Relaxed structures from a DFT study of gaseous ZnMe(OCH2CF3); name: methyl(2,2,2-trifluoroethoxo)zinc

They can include metastable forms and fragments. An ion may have rearranged or come apart. Learned potentials proposed many of the starting structures.

The neutral form of ZnMe(OCH2CF3) (3 C, 3 F, 5 H, 1 O and 1 Zn atoms, singlet), relaxed in ωB97X-D3(BJ):
13
pbc="F F F"
Zn 0.053 -0.975 -0.795
C 0.361 -2.855 -0.528
H 0.463 -3.075 0.546
H -0.472 -3.455 -0.924
H 1.286 -3.177 -1.032
F 1.452 1.862 0.856
C 0.125 1.677 0.975
F -0.342 2.579 1.854
F -0.038 0.442 1.54
C -0.605 1.752 -0.36
O -0.213 0.751 -1.233
H -0.384 2.749 -0.782
H -1.686 1.724 -0.118

The cation of ZnMe(OCH2CF3) (3 C, 3 F, 5 H, 1 O and 1 Zn atoms, charge +1, doublet), relaxed in ωB97X-D3(BJ):
13
pbc="F F F"
Zn -0.125 -1.089 -0.593
C 0.408 -2.929 -0.477
H 0.38 -3.24 0.577
H -0.281 -3.545 -1.071
H 1.431 -3.029 -0.869
F 1.524 1.679 0.478
C 0.257 1.67 0.896
F 0.076 2.568 1.841
F 0.022 0.421 1.412
C -0.701 1.874 -0.284
O -0.801 0.77 -1.082
H -0.449 2.763 -0.903
H -1.741 2.087 0.076

The anion of ZnMe(OCH2CF3) (3 C, 3 F, 5 H, 1 O and 1 Zn atoms, charge -1, doublet), relaxed in ωB97X-D3(BJ):
13
pbc="F F F"
Zn 1.432 -0.395 0.978
C 2.973 0.917 1.086
H 3.865 0.502 0.579
H 3.254 1.125 2.134
H 2.711 1.873 0.595
F -3.375 -1.045 -1.118
C -2.348 -0.166 -0.906
F -2.821 0.764 -0.047
F -2.148 0.462 -2.088
C -1.11 -0.893 -0.391
O -0.069 -0.034 -0.185
H -1.455 -1.432 0.521
H -0.909 -1.678 -1.157
